Relaxed structures: P-3m1 NiTe2(0001) on Cmcm CaAg(001)

9 cells of NiTe2(0001) on 5 of CaAg(001), with [2-1-10] along [010]; the film is strained by −0.5% and −2.4% in the plane and +2.2% along its normal. The learned potential PET-MAD placed the film on the substrate, for up to three pairs of terminations. DFT then relaxed up to 6 Å on each side of the interface, with the rest of the substrate held and the rest of the film rigid, and the same atoms of each slab alone.

The interface (25 Ag, 25 Ca, 27 Ni and 54 Te atoms), relaxed in r2SCAN+rVV10:
131
Lattice="0 11.2761 0 -9.9486 5.638 0 0 0 40.32" pbc="T T F"
Ca -5.97 4.098 7.424
Ca -1.991 4.097 7.424
Ag -7.957 6.564 7.449
Ag -3.978 6.564 7.449
Ca -7.96 9.736 7.424
Ca -3.981 9.736 7.424
Ca -0.001 9.736 7.424
Ag -9.947 12.202 7.449
Ag -5.968 12.202 7.449
Ag -1.988 12.202 7.449
Ca 0.001 1.609 9.686
Ag -7.96 4.778 9.673
Ag -3.981 4.778 9.673
Ag -0.001 4.778 9.673
Ca -5.968 7.247 9.686
Ca -1.989 7.247 9.686
Ag -5.97 10.416 9.673
Ag -1.991 10.416 9.673
Ca -7.958 12.885 9.686
Ca -3.979 12.885 9.686
Ca -5.969 4.038 11.99
Ca -1.99 4.038 11.99
Ag -7.959 6.462 11.99
Ag -3.979 6.462 11.99
Ag 0 6.462 11.99
Ca -7.959 9.676 11.99
Ca -3.979 9.676 11.99
Ca 0 9.676 11.99
Ag -5.969 12.1 11.99
Ag -1.99 12.1 11.99
Ca -5.97 7.265 14.132
Ca -7.868 12.857 14.236
Ca -4.017 12.977 14.164
Ag -5.906 10.411 14.332
Ca -0.018 1.597 14.378
Ag -7.924 4.761 14.407
Ag -4.055 4.789 14.367
Ca -1.963 7.225 14.405
Ag -9.82 10.516 14.366
Ag -2.187 10.503 14.356
Ag -5.582 12.055 16.558
Ca -1.792 4.211 16.696
Ag -4.702 6.144 16.717
Ag -7.389 6.439 16.651
Ag -2.611 12.229 16.677
Ag -9.497 12.362 16.679
Ca -4.091 9.456 16.826
Ca -7.809 9.786 16.807
Ca -0.404 9.988 16.79
Ca -6.632 14.761 17.107
Te -9.786 7.414 17.506
Te -2.267 7.193 17.568
Te -5.965 8.905 19.257
Te -2.541 10.807 19.278
Te -5.83 12.643 19.326
Te -9.11 14.556 19.313
Te -5.792 5.334 19.369
Te -9.316 10.834 19.357
Te -2.644 3.37 19.5
Ni -0.38 10.76 20.644
Ni -6.948 7.097 20.731
Ni -3.782 9.036 20.68
Ni -7.031 10.838 20.691
Ni -3.69 12.677 20.741
Ni -6.939 14.575 20.677
Ni -0.45 3.367 20.769
Ni -0.269 7.1 20.757
Ni -3.743 5.171 20.887
Te -8.153 5.252 21.877
Te -8.183 8.899 21.933
Te -1.585 8.877 21.9
Te -1.398 1.389 21.951
Te -1.528 5.336 22.016
Te -4.859 3.253 22.131
Te -4.707 7.146 22.063
Te -4.854 10.854 22.109
Te -8.044 12.71 22.124
Te -2.652 3.338 24.76
Te -5.969 5.218 24.76
Te -9.285 7.097 24.76
Te -2.652 7.097 24.76
Te -5.969 8.977 24.76
Te -9.285 10.856 24.76
Te -2.652 10.856 24.76
Te -5.969 12.735 24.76
Te -9.285 14.615 24.76
Ni -0.451 3.34 26.094
Ni -3.767 5.219 26.094
Ni -7.083 7.098 26.094
Ni -0.451 7.098 26.094
Ni -3.767 8.978 26.094
Ni -7.083 10.857 26.094
Ni -0.451 10.857 26.094
Ni -3.767 12.736 26.094
Ni -7.083 14.616 26.094
Te -1.565 1.46 27.426
Te -4.881 3.34 27.426
Te -8.197 5.219 27.426
Te -1.565 5.219 27.426
Te -4.881 7.098 27.426
Te -8.197 8.977 27.426
Te -1.565 8.977 27.426
Te -4.881 10.857 27.426
Te -8.197 12.736 27.426
Te -2.705 3.334 30.199
Te -6.021 5.214 30.199
Te -9.338 7.093 30.199
Te -2.705 7.093 30.199
Te -6.021 8.972 30.199
Te -9.338 10.852 30.199
Te -2.705 10.852 30.199
Te -6.021 12.731 30.199
Te -9.338 14.61 30.199
Ni -0.508 3.334 31.512
Ni -3.824 5.214 31.512
Ni -7.14 7.093 31.512
Ni -0.508 7.093 31.512
Ni -3.824 8.972 31.512
Ni -7.14 10.852 31.512
Ni -0.508 10.852 31.512
Ni -3.824 12.731 31.512
Ni -7.14 14.61 31.512
Te -1.628 1.456 32.873
Te -4.944 3.336 32.873
Te -8.26 5.215 32.873
Te -1.628 5.215 32.873
Te -4.944 7.094 32.873
Te -8.26 8.973 32.873
Te -1.628 8.973 32.873
Te -4.944 10.853 32.873
Te -8.26 12.732 32.873

The strained slab of P-3m1 NiTe2(0001) alone (27 Ni and 54 Te atoms), relaxed in r2SCAN+rVV10:
81
Lattice="0 11.2761 0 -9.9486 5.638 0 0 0 26.88" pbc="T T F"
Te -2.555 3.3 6.681
Te -5.871 5.18 6.681
Te -9.187 7.059 6.681
Te -2.555 7.059 6.681
Te -5.871 8.939 6.681
Te -9.187 10.818 6.681
Te -2.555 10.818 6.681
Te -5.871 12.697 6.681
Te -9.187 14.577 6.681
Ni -0.356 3.294 8.029
Ni -3.673 5.173 8.028
Ni -6.99 7.052 8.028
Ni -0.357 7.052 8.029
Ni -3.673 8.931 8.029
Ni -6.989 10.811 8.029
Ni -0.357 10.811 8.029
Ni -3.674 12.69 8.029
Ni -6.989 14.57 8.029
Te -1.473 1.404 9.332
Te -4.789 3.283 9.332
Te -8.105 5.162 9.332
Te -1.473 5.162 9.332
Te -4.79 7.042 9.332
Te -8.105 8.921 9.332
Te -1.473 8.921 9.332
Te -4.789 10.8 9.332
Te -8.105 12.68 9.332
Te -2.627 3.323 12.108
Te -5.943 5.202 12.108
Te -9.259 7.082 12.108
Te -2.627 7.082 12.108
Te -5.943 8.961 12.108
Te -9.259 10.84 12.108
Te -2.627 10.84 12.108
Te -5.943 12.72 12.108
Te -9.259 14.599 12.108
Ni -0.425 3.324 13.442
Ni -3.741 5.204 13.442
Ni -7.058 7.083 13.442
Ni -0.425 7.083 13.442
Ni -3.741 8.962 13.442
Ni -7.058 10.842 13.442
Ni -0.425 10.842 13.442
Ni -3.741 12.721 13.442
Ni -7.058 14.6 13.442
Te -1.539 1.445 14.774
Te -4.855 3.324 14.774
Te -8.172 5.203 14.774
Te -1.539 5.203 14.774
Te -4.855 7.083 14.774
Te -8.172 8.962 14.774
Te -1.539 8.962 14.774
Te -4.855 10.841 14.774
Te -8.172 12.721 14.774
Te -2.68 3.319 17.547
Te -5.996 5.198 17.547
Te -9.312 7.077 17.547
Te -2.68 7.077 17.547
Te -5.996 8.957 17.547
Te -9.312 10.836 17.547
Te -2.68 10.836 17.547
Te -5.996 12.716 17.547
Te -9.312 14.595 17.547
Ni -0.482 3.319 18.86
Ni -3.799 5.198 18.86
Ni -7.115 7.077 18.86
Ni -0.482 7.077 18.86
Ni -3.799 8.957 18.86
Ni -7.115 10.836 18.86
Ni -0.482 10.836 18.86
Ni -3.799 12.715 18.86
Ni -7.115 14.595 18.86
Te -1.602 1.441 20.221
Te -4.918 3.32 20.221
Te -8.235 5.199 20.221
Te -1.602 5.199 20.221
Te -4.918 7.079 20.221
Te -8.235 8.958 20.221
Te -1.602 8.958 20.221
Te -4.918 10.837 20.221
Te -8.235 12.717 20.221
